Relaxed surfaces of Ba8Bi10O27 (R-3)

Miller indices refer to the conventional cell with roughly a = 10.9 Å, c = 22.8 Å. A slab's termination, or an adsorbate's site, needn't be the most stable one. Unless it was free, the lattice is the bulk crystal's, which may come from another functional.

A (01-12) slab (16 Ba, 20 Bi and 54 O atoms), relaxed in r2SCAN with the first 34 atoms held:
90
Lattice="9.7309 0 0 0 10.7472 0 0 0 29.7286" pbc="T T F"
Bi 1.069 0 12.207
O 1.069 5.374 12.207
Bi 5.935 5.374 12.207
O 7.817 4.364 12.489
O 8.584 9.617 12.572
O 4.85 3.641 12.89
Bi 0.108 3.555 13.01
O 9.043 1.545 13.126
Ba 4.932 8.896 13.087
O 1.928 7.798 13.562
O 2.035 2.853 13.691
Ba 8.919 7.101 13.722
O 6.03 0.934 13.751
Bi 3.999 1.773 13.783
O 5.966 6.096 14.237
Bi 8.059 0 14.476
Ba 3.125 5.374 14.533
O 0.56 10.332 14.634
O 3.361 10.651 14.659
O 9.487 4.236 15.07
O 7.286 8.676 15.269
Ba 6.841 3.579 15.392
Bi 2.066 8.964 15.376
O 4.037 2.687 15.792
O 4.037 8.06 15.792
Ba 1.233 1.794 16.192
Bi 6.007 7.156 16.209
O 0.787 7.445 16.316
O 8.317 1.137 16.514
O 4.712 5.47 16.925
O 7.514 5.789 16.95
Ba 4.948 0 17.051
Bi 0.014 5.374 17.108
O 2.108 10.024 17.347
Bi 6.051 3.347 8.083
O 3.786 9.431 8.321
O 1.125 3.883 8.583
Ba 1.246 9.047 8.657
Bi 0.249 2.086 8.937
O 8.009 7.946 8.884
O 7.796 3.197 9.166
O 5.349 4.913 9.171
Ba 5.13 7.45 9.236
O 2.095 0.93 9.321
O 5.033 2.039 9.356
O 2.26 6.655 9.57
Bi 3.997 0.151 9.804
Ba 9.138 5.45 9.766
O 9.4 10.514 10.261
Ba 3.014 3.787 10.363
O 6.129 9.934 10.643
Bi 8.008 8.937 10.667
O 0.446 2.701 11.015
O 0.047 7.704 11.103
O 2.602 9.223 11.162
Ba 7.013 1.747 11.338
Bi 2.04 7.209 11.513
O 6.917 7.37 11.644
O 3.658 0.984 11.866
O 3.975 6.54 11.981
O 2.045 4.541 17.403
Bi 4.021 3.653 17.801
Ba 8.917 8.92 17.949
O 6.081 8.417 18.047
O 6.038 2.538 18.074
O 9.118 3.508 18.057
O 3.047 1.748 18.39
Bi 8.002 1.763 18.481
Ba 2.937 7.215 18.536
O 0.136 0.81 18.913
O 0.176 6.535 18.961
O 7.071 0.089 19.329
Bi 2.172 0.026 19.365
O 4.099 10.054 19.542
O 3.868 3.95 20.035
O 1.134 9.099 20.004
Ba 1.182 3.5 20.114
Bi 6.025 8.673 20.146
Bi 7.361 4.608 20.304
O 5.129 6.677 20.276
O 7.963 2.501 20.479
O 8.096 8.333 20.513
Ba 5.07 1.72 20.658
O 2.198 6.005 20.79
Bi 0.269 6.978 21.042
O 1.972 1.088 21.118
Ba 9.139 10.71 21.283
O 9.059 5.069 21.424
Bi 4.175 5.379 21.593
O 6.012 4.098 21.795

A (01-12) slab (16 Ba, 20 Bi and 54 O atoms), relaxed in r2SCAN with the first 41 atoms held:
90
Lattice="9.7309 0 0 0 10.7472 0 0 0 30.7493" pbc="T T F"
O 1.928 7.798 12.316
O 2.035 2.853 12.445
O 6.03 0.934 12.505
Bi 3.999 1.773 12.537
Ba 8.919 7.101 12.476
O 5.966 6.096 12.991
Bi 8.059 0 13.23
Ba 3.125 5.374 13.287
O 0.56 10.332 13.388
O 3.361 10.651 13.413
O 9.487 4.236 13.824
O 7.286 8.676 14.023
Ba 6.841 3.579 14.146
Bi 2.066 8.964 14.13
O 4.037 2.687 14.546
O 4.037 8.06 14.546
Ba 1.233 1.794 14.946
Bi 6.007 7.156 14.963
O 0.787 7.445 15.07
O 8.317 1.137 15.269
O 4.712 5.47 15.68
O 7.514 5.789 15.704
Ba 4.948 0 15.805
Bi 0.014 5.374 15.862
O 2.108 10.024 16.101
O 6.039 2.521 16.648
Bi 4.074 3.601 16.556
O 2.043 4.44 16.587
Ba 8.885 9.019 16.617
O 6.145 8.323 16.776
O 8.762 3.828 17.212
Bi 7.965 1.818 17.328
Ba 3.141 7.225 17.252
O 3.223 1.732 17.449
O 0.256 1.01 17.849
O 9.22 6.504 17.766
Bi 2.139 0 18.131
O 7.004 0 18.131
Bi 7.004 5.374 18.131
O 4.021 9.737 18.413
O 4.788 4.243 18.496
Bi 4.582 0.026 7.769
O 5.334 1.879 8.017
O 2.585 0.825 8.186
Ba 8.75 5.195 9.025
Ba 3.696 3.393 9.13
O 6.159 4.529 9.172
O 5.819 10.069 9.324
Bi 7.824 8.85 9.354
O 9.709 2.952 9.835
O 9.64 7.627 9.78
O 2.858 9.212 9.885
Bi 1.787 0.243 10.006
Ba 7.024 1.8 10.179
Bi 2.019 7.233 10.241
O 6.91 7.276 10.421
O 3.613 1.145 10.592
O 4.052 6.246 10.822
Bi 5.938 5.421 10.998
O 8.043 9.907 11.08
O 0.991 5.331 11.23
O 7.9 4.665 11.44
Ba 4.986 9.064 11.627
O 4.953 3.57 11.694
Bi 0.122 3.532 11.828
O 8.649 1.947 12.411
O 1.021 8.885 18.926
Bi 5.991 8.974 18.891
Ba 1.292 3.495 19.03
O 5.1 6.962 19.064
O 7.873 8.059 19.463
Ba 4.992 1.714 19.639
O 2.173 6.221 19.594
Bi 0.127 7.031 19.678
O 7.523 2.343 19.922
O 8.965 5.052 19.994
O 2.508 0.847 20.25
Bi 4.227 5.414 20.389
Ba 8.914 10.66 20.478
O 6.339 5.049 20.625
O 3.413 3.621 20.892
O 5.917 9.645 20.871
O 0.205 2.431 21.29
Bi 8.069 3.699 21.34
Ba 2.641 8.762 21.315
O 0.029 7.713 21.568
Ba 6.858 7.398 21.841
O 4.289 6.768 21.914
Bi 1.905 1.598 22.151
O 1.025 10.528 22.396

A (10-11) slab (16 Ba, 20 Bi and 54 O atoms), relaxed in r2SCAN with the first 45 atoms held:
90
Lattice="9.7309 0 0 -3.7962 8.9599 0 0 0 32.8588" pbc="T T F"
Ba 4.932 5.331 12.272
Bi 2.03 2.962 12.627
O 7.019 3.007 12.768
Ba 8.745 0.653 13.168
O 1.928 5.053 13.436
O 4.052 2.895 13.586
Bi 2.066 7.203 13.59
O -2.445 6.945 13.757
O 5.904 0.457 13.924
Ba -0.812 4.763 14.089
O 1.069 2.514 14.563
Bi 5.935 2.514 14.563
O 4.037 6.994 14.563
Ba 2.951 0.266 15.038
O 5.966 4.572 15.202
O 0.787 7.044 15.37
O 7.817 2.134 15.54
Bi 6.007 6.785 15.537
O -3.586 8.936 15.691
Ba 3.125 4.376 15.958
O 4.85 2.022 16.359
Bi 0.108 2.067 16.5
Ba 3.141 8.658 16.854
O -2.217 6.559 17.076
O -0.244 4.123 17.19
O 4.712 6.348 17.316
O 2.035 2.19 17.47
Bi 0.014 6.436 17.503
O -0.511 8.637 17.74
Ba 6.841 3.987 17.909
O 9.043 0.954 18.178
Bi 3.999 1.616 18.39
O 2.043 6.456 18.685
O 4.037 3.772 18.863
Bi -2.727 8.252 18.863
O 6.03 1.087 19.042
Bi 4.074 5.928 19.337
O -0.969 6.59 19.549
Ba 1.233 3.557 19.817
O 4.788 7.866 19.987
Bi 8.059 1.107 20.224
O 6.039 5.354 20.257
O 3.361 1.196 20.411
O -1.414 3.421 20.536
O 0.56 0.985 20.651
Bi 0.541 8.377 7.794
O 1.778 4.271 8.264
O -0.48 6.602 8.261
Ba 6.823 5.77 8.714
O 3.227 0.737 8.844
Bi 3.795 3.799 8.795
O -0.894 3.871 9.073
O 1.729 7.988 9.422
O 4.25 5.724 9.516
Ba 0.919 1.529 9.58
Bi 0.62 5.322 9.622
Bi 3.98 7.946 9.786
O 5.916 3.408 9.941
O 6.256 7.873 10.24
O 7.907 1.204 10.544
O 3.076 3.136 10.618
Bi 7.784 3.266 10.809
Ba 4.91 1.045 11.193
O -2.087 5.345 11.23
O -0.035 3.162 11.749
Bi -1.759 7.582 11.758
O 3.572 7.587 11.792
O 1.862 0.758 12.217
O 0.356 7.6 12.418
Ba 1.212 7.834 20.907
Bi -1.711 5.471 21.156
O 3.176 5.555 21.209
O 0.307 5.33 21.788
O -1.764 7.612 21.864
Ba 4.974 3.328 22.101
Bi 2.095 0.816 22.167
O 7.121 0.243 22.281
O 2.065 2.989 22.348
Ba 5.122 7.184 22.681
O 7.245 5.134 22.995
O 3.988 0.48 23.201
Bi 2.052 5.036 23.208
O 1.774 7.069 23.447
Ba -0.787 2.785 23.506
O 0.726 0.476 23.632
O 3.964 4.979 23.824
O 6.446 2.408 23.98
Bi 5.984 0.429 24.072
Ba -0.73 6.874 24.239
O 0.607 4.648 24.595

A (2-1-13) slab (24 Ba, 30 Bi and 81 O atoms), relaxed in r2SCAN with the first 50 atoms held:
135
Lattice="9.7309 0 0 3.7962 17.6432 0 0 0 28.5796" pbc="T T F"
O 0.688 1.875 11.945
O 3.701 2.688 12.267
O 3.692 12.741 12.33
O 2.445 6.05 12.433
O 9.171 4.279 12.526
O 5.71 16.684 12.508
Bi 5.732 1.934 12.637
Bi 1.671 3.835 12.55
Bi 7.665 5.83 12.648
O 5.019 9.653 12.644
O 8.677 17.507 12.581
O 6.37 3.998 12.678
O 5.694 6.825 12.661
Bi 3.724 7.821 12.674
Bi 5.657 11.717 12.685
Bi 11.497 13.659 12.666
O 6.508 13.787 12.741
Bi 7.592 15.647 12.661
O 12.458 15.647 12.661
Bi 13.419 17.635 12.656
O 2.217 9.372 12.796
Bi 9.717 9.815 12.772
O 9.475 14.61 12.814
O 8.944 7.601 12.889
O 7.696 0.91 12.992
O 7.688 10.963 13.055
O 10.7 11.776 13.377
O 4.943 11.918 14.719
Ba 4.608 14.684 14.747
O 0.244 0.206 14.814
Ba 2.89 0.938 14.842
O 5.694 1.915 14.845
Ba 8.498 2.893 14.847
O 3.586 7.492 14.805
Ba 6.59 8.688 14.793
Bi 2.727 10.737 14.845
O 7.562 15.811 14.809
Ba 10.402 16.592 14.786
O 1.414 3.625 14.875
Ba 4.783 4.882 14.903
O 7.623 5.663 14.88
Ba 10.577 6.79 14.942
Ba 8.595 12.786 14.896
O 11.599 13.982 14.884
O 10.242 9.556 14.97
O 4.485 9.699 16.312
O 7.497 10.511 16.635
O 3.692 2.921 16.697
O 6.241 13.874 16.8
O 5.71 6.864 16.875
Bi 1.914 3.843 8.288
Bi 5.71 11.742 8.293
Bi 5.707 1.932 8.352
Bi 7.613 5.791 8.391
Bi 9.529 9.746 8.381
Bi 11.556 13.668 8.384
O 9.366 14.534 8.387
Bi 13.412 17.567 8.351
O 2.801 5.985 8.538
Bi 3.753 7.826 8.506
O 1.964 8.823 8.451
Bi 7.628 15.599 8.506
O 5.809 16.536 8.546
O 4.766 9.665 8.6
O 8.621 17.434 8.604
O 5.567 6.861 8.677
O 6.612 13.746 8.721
O 12.317 15.517 8.729
O 7.853 1.12 8.784
O 0.734 1.98 8.837
O 3.797 2.877 8.8
O 9.432 4.636 8.8
O 8.699 7.918 8.772
O 7.683 10.794 8.761
O 3.698 12.699 8.806
O 6.781 3.818 8.935
Bi 8.731 2.857 9.954
Ba 10.569 6.732 10.305
Ba 2.814 0.912 10.398
O 1.877 4.152 10.388
Ba 6.641 8.79 10.373
Ba 2.909 10.729 10.437
Ba 4.678 14.672 10.424
Ba 10.523 16.668 10.422
O 13.439 17.266 10.449
O 5.802 1.643 10.523
Ba 4.67 4.822 10.47
O 7.581 6.125 10.535
O 9.918 10.137 10.468
O 5.776 11.633 10.532
Ba 8.449 12.712 10.481
O 11.096 13.369 10.489
O 3.661 7.957 10.602
O 7.76 15.511 10.602
O 10.204 11.736 16.847
O 3.221 12.08 16.844
O 2.706 5.751 16.88
O 8.649 7.742 16.863
O 9.533 14.489 16.852
O 7.734 1.256 16.994
Bi 1.753 3.815 16.963
Bi 7.6 5.833 17.032
Bi 3.675 7.784 17.022
Bi 9.504 9.741 16.997
Bi 5.461 11.665 16.978
Bi 13.304 17.618 17.049
Bi 5.665 1.857 17.142
O 6.512 3.994 17.09
O 9.555 4.876 17.052
Bi 11.52 13.656 17.077
Bi 7.611 15.566 17.077
O 0.68 2.023 17.193
O 12.886 15.22 17.311
O 8.767 17.438 17.264
O 11.402 8.719 17.427
O 5.882 17.086 17.578
Ba 4.559 4.826 18.893
Ba 10.458 6.647 18.913
Ba 6.597 8.744 18.917
Ba 8.722 12.608 18.907
Ba 8.47 2.89 18.957
O 1.836 4.157 19.05
Ba 2.679 10.71 19.034
O 7.719 5.965 19.123
O 3.982 7.612 19.128
O 9.185 9.851 19.075
O 5.257 11.002 19.053
O 11.274 13.143 19.099
Bi 2.102 1.03 19.154
O 7.704 14.988 19.164
O 5.796 2.084 19.284
O 0.107 0.399 19.389
Ba 5.104 15.326 19.425
Ba 9.008 17.123 19.932
O 6.6 17.282 20.519

A (12-32) slab (32 Ba, 40 Bi and 108 O atoms), relaxed in r2SCAN with the first 67 atoms held:
180
Lattice="14.498 0 0 -5.0959 15.4044 0 0 0 29.042" pbc="T T F"
Ba 9.853 3.458 12.071
O 7.452 8.088 12.196
O 8.035 13.986 12.237
O 4.791 15.269 12.195
Ba 4.719 12.542 12.509
Bi -2.533 12.633 12.487
O 7.41 5.031 12.563
O 7.249 1.874 12.66
O 4.701 9.577 12.66
Bi 11.935 6.52 12.833
Ba 4.683 6.611 12.812
O 1.992 14.123 12.758
O 4.612 3.884 13.126
O 1.367 5.167 13.083
O 1.95 11.065 13.125
Ba 4.645 0.291 13.25
Bi 11.941 0.219 13.277
O 2.327 8.07 13.398
O 1.541 2.075 13.582
Bi 6.694 9.652 13.607
O -0.577 12.769 13.568
O -3.051 14.521 13.584
Ba -0.503 9.609 13.671
O 11.194 8.366 13.768
Bi 6.596 3.511 13.991
Ba -0.722 3.571 14.004
O -0.749 6.804 13.972
O 8.719 10.27 14.063
O 11.232 5.067 14.339
O -3.488 11.816 14.251
Bi 1.435 12.769 14.339
Bi 8.684 12.769 14.339
O 6.359 13.721 14.427
O 8.65 15.268 14.615
O 8.716 3.329 14.706
Bi 1.37 6.623 14.687
Ba 8.689 6.562 14.674
O 11.271 1.768 14.91
Ba 8.47 0.524 15.007
Bi 1.273 0.481 15.07
O 6.426 8.058 15.096
O 5.922 11.017 15.094
O 3.447 12.769 15.11
O 5.639 2.064 15.279
Ba 3.321 9.843 15.428
Bi 10.524 9.915 15.401
O 6.599 4.966 15.594
O 3.355 6.249 15.552
O 0.92 14.473 15.553
Bi 10.53 3.613 15.845
Ba 3.284 3.522 15.866
O 0.879 11.415 15.92
O 3.266 0.557 16.018
O 0.718 8.259 16.018
O 0.556 5.103 16.115
Bi 5.404 12.905 16.19
Ba -1.848 12.995 16.169
O 9.334 11.552 16.441
O 0.515 2.045 16.482
O -1.92 10.269 16.483
Bi 5.409 6.603 16.634
Ba -1.886 6.675 16.607
O -4.204 14.454 16.756
O 12.486 3.749 16.925
O 10.012 5.501 16.941
O 9.508 8.46 16.939
Bi 5.259 0.632 16.965
Ba 1.884 9.141 8.066
Bi 9.579 9.561 8.08
O 6.851 2.206 8.424
Bi 8.755 2.792 8.379
Ba 1.692 2.858 8.367
O 4.019 4.306 8.392
O 2.147 0.305 8.468
O 4.213 8.027 8.528
O -0.653 13.816 8.523
O 1.85 6.552 8.572
Bi 4.34 12.714 8.728
O -0.649 7.779 8.798
Ba -3.174 12.919 8.77
O -0.008 10.685 8.932
O -0.669 4.87 8.961
O -3.116 10.082 9.008
O 13.807 1.734 9.083
Bi 3.879 6.134 9.147
O 9.298 7.877 9.143
O 3.833 10.811 9.2
Ba 11.306 6.066 9.29
O 8.312 10.657 9.357
O 8.836 13.892 9.384
Bi 3.919 0.114 9.5
Ba 11.723 0.289 9.631
O 9.329 1.24 9.673
O 11.255 3.437 9.65
O 8.443 4.272 9.904
Ba 5.973 9.332 9.998
Bi -1.207 9.413 9.98
O 6.05 12.92 9.964
Bi 0.41 6.333 10.122
O 3.153 13.478 10.213
Ba 5.746 3.24 10.328
Bi 13.197 3.301 10.259
O 5.693 6.307 10.292
O 3.342 1.922 10.466
Ba 0.61 12.707 10.546
O 5.604 0.147 10.695
Bi 8.113 12.49 10.66
O 0.749 3.325 10.869
Bi 7.914 6.23 10.87
O -2.138 14.25 10.878
O 3.003 5.696 10.97
O -2.253 7.868 11.082
Bi 8.003 0.163 11.162
Ba 0.737 0.415 11.205
O 0.535 8.904 11.215
O 10.063 12.086 11.346
O -1.654 10.793 11.489
Ba 9.939 9.389 11.636
O 12.709 4.86 11.723
O 12.752 1.863 11.818
O 10.033 6.203 11.842
Bi 2.531 9.45 11.829
O 7.041 11.163 11.954
Bi 2.484 3.676 12.084
Ba 12.56 0.716 17.074
O 4.631 14.782 17.196
Ba 7.21 9.811 17.342
Bi 0.055 9.807 17.444
O 7.224 13.335 17.539
O 7.249 0.953 17.636
O 9.935 2.391 17.551
O 7.254 6.846 17.668
Bi 0.021 3.857 17.833
O 4.767 11.42 17.845
O 2.439 9.641 17.903
O 4.567 2.279 18.011
O 4.805 5.172 18.131
Ba 1.995 12.919 18.128
Bi 9.271 13.052 18.102
O 4.975 8.282 18.217
O 2.187 3.706 18.433
Bi 9.179 6.871 18.396
O -1.427 8.438 18.425
Bi 7.369 3.704 18.489
O -0.244 14.701 18.473
Ba 2.1 0.749 18.69
Bi 9.162 0.736 18.71
Ba 2.234 6.801 18.736
O -2.564 12.456 18.75
O -0.471 5.811 18.925
Ba 11.009 9.962 18.9
Bi 4.081 9.918 19.149
O 11.004 6.824 19.337
Ba 11.023 4.066 19.383
O 9.04 15.263 19.39
O 8.599 11.209 19.536
O 11.132 0.389 19.641
Bi 3.945 3.725 19.61
O 8.472 5.219 19.566
O 0.344 11.328 19.586
O 13.152 2.627 19.658
O 8.241 8.3 19.848
Ba 5.511 13.087 19.793
O 3.252 14.626 19.83
O 8.416 2.317 19.865
O 6.039 3.655 20.148
Ba 5.918 6.603 20.215
Bi -1.209 7.37 20.164
O 0.676 8.329 20.213
O 3.09 11.458 20.195
O 5.948 10.335 20.258
Ba 6.001 0.951 20.409
Bi -1.415 12.233 20.46
O 3.598 1.976 20.613
O 3.587 5.43 20.625
O 3.26 8.752 20.638
Bi 12.938 0.892 20.672
Bi 7.859 9.993 20.975
O -2.145 10.425 20.975
Bi 1.53 10.076 21.06
